Relaxed structures from a DFT study of BF3 adsorbed on fluorinated α-Al2O3(0001), with 15.3 bridging F per nm²

They can include metastable forms and reference structures, such as a clean host or a free molecule. Learned potentials proposed many of the starting structures, and made any amorphous part.

The free adsorbate (BF3), relaxed in r2SCAN+rVV10:
4
BF3
B 0 0 0
F -0.377 0.362 -1.203
F -0.871 -0.024 0.981
F 1.248 -0.338 0.222

A slab (Al42BF45O42), relaxed in r2SCAN+rVV10 with the first 28 atoms held:
130
Lattice="12.5758 0 0 -6.2879 10.891 0 0 0 23" pbc="T T F"
F 10.91 0.639 5
F 1.387 1.123 5.001
F 3.873 1.349 5.001
F 6.419 2.195 5.001
F 9.472 2.679 5
F -0.618 2.905 5
F 1.928 3.751 5
F 4.981 4.235 5
F 7.466 4.461 5
F -2.563 5.307 5
F 0.489 5.791 5
F 2.975 6.017 5
F 5.521 6.863 5
F -4.002 7.347 5
F -1.516 7.573 5
F 1.03 8.419 5.001
F 4.082 8.903 5
F 6.568 9.129 5
F -3.462 9.975 5
F -0.409 10.459 5
F 2.077 10.684 5
Al 5.391 1.038 5.824
Al 0.899 2.593 5.824
Al 8.984 4.149 5.824
Al 4.492 5.705 5.824
Al 0.001 7.261 5.824
Al -4.49 8.817 5.824
Al 3.594 10.373 5.824
Al 2.696 0.518 6.153
Al 10.78 2.074 6.152
Al 6.289 3.631 6.152
Al 1.797 5.187 6.152
Al -2.694 6.742 6.152
Al 5.391 8.298 6.152
Al 0.899 9.854 6.152
O 4.28 0.076 7.066
O 6.779 0.556 7.066
O 9.605 0.924 7.066
O -0.211 1.632 7.066
O 2.287 2.113 7.067
O 5.114 2.48 7.066
O 7.873 3.188 7.066
O 10.371 3.668 7.066
O 0.622 4.036 7.067
O 3.381 4.743 7.066
O 5.88 5.224 7.066
O 8.706 5.591 7.066
O -1.11 6.3 7.065
O 1.389 6.78 7.066
O 4.215 7.147 7.066
O 6.975 7.856 7.066
O -3.103 8.336 7.066
O -0.276 8.703 7.067
O 2.483 9.411 7.066
O 4.982 9.891 7.066
O -4.768 10.259 7.066
Al 0.001 0 7.882
Al 8.086 1.556 7.883
Al 3.595 3.112 7.88
Al -0.898 4.668 7.882
Al 7.187 6.224 7.883
Al 2.696 7.78 7.882
Al -1.796 9.335 7.883
Al 5.392 1.036 8.427
Al 0.899 2.593 8.427
Al 8.983 4.149 8.427
Al 4.494 5.705 8.426
Al 0 7.263 8.425
Al -4.491 8.816 8.427
Al 3.594 10.372 8.427
O 8.362 0.112 9.243
O 11.189 0.482 9.243
O 1.113 0.962 9.244
O 3.87 1.667 9.241
O 6.698 2.038 9.242
O 9.197 2.517 9.243
O -0.621 3.225 9.242
O 2.208 3.595 9.246
O 4.705 4.073 9.245
O 7.463 4.78 9.244
O -2.286 5.149 9.243
O 0.212 5.63 9.24
O 2.972 6.333 9.243
O 5.799 6.706 9.242
O 8.299 7.184 9.243
O -1.52 7.892 9.243
O 1.308 8.259 9.245
O 3.807 8.74 9.242
O 6.565 9.448 9.243
O -3.184 9.817 9.243
O -0.684 10.296 9.244
Al 2.695 0.517 10.166
Al 10.78 2.074 10.165
Al 6.29 3.63 10.166
Al 1.791 5.188 10.152
Al -2.694 6.742 10.165
Al 5.391 8.298 10.164
Al 0.9 9.853 10.166
Al 0 0 10.479
Al 8.085 1.556 10.479
Al 3.599 3.104 10.474
Al -0.899 4.667 10.479
Al 7.186 6.223 10.48
Al 2.697 7.779 10.48
Al -1.796 9.335 10.479
F 7.057 0.4 11.312
F 9.6 1.241 11.312
F -0.485 1.469 11.312
F 2.566 1.959 11.313
F 5.112 2.793 11.307
F 7.601 3.025 11.312
F -1.927 3.512 11.312
F 0.621 4.352 11.303
F 3.111 4.58 11.319
F 6.154 5.069 11.313
F 8.701 5.909 11.312
F -1.382 6.136 11.311
F 1.672 6.617 11.313
F 4.214 7.463 11.306
F 6.703 7.693 11.311
F -2.825 8.18 11.312
F -0.281 9.02 11.312
F 2.21 9.246 11.314
F 5.259 9.736 11.311
F -4.773 10.578 11.313
F -2.282 10.804 11.312
B 3.168 4.884 13.837
F 3.566 6.133 13.766
F 4.054 3.913 13.853
F 1.89 4.606 13.947
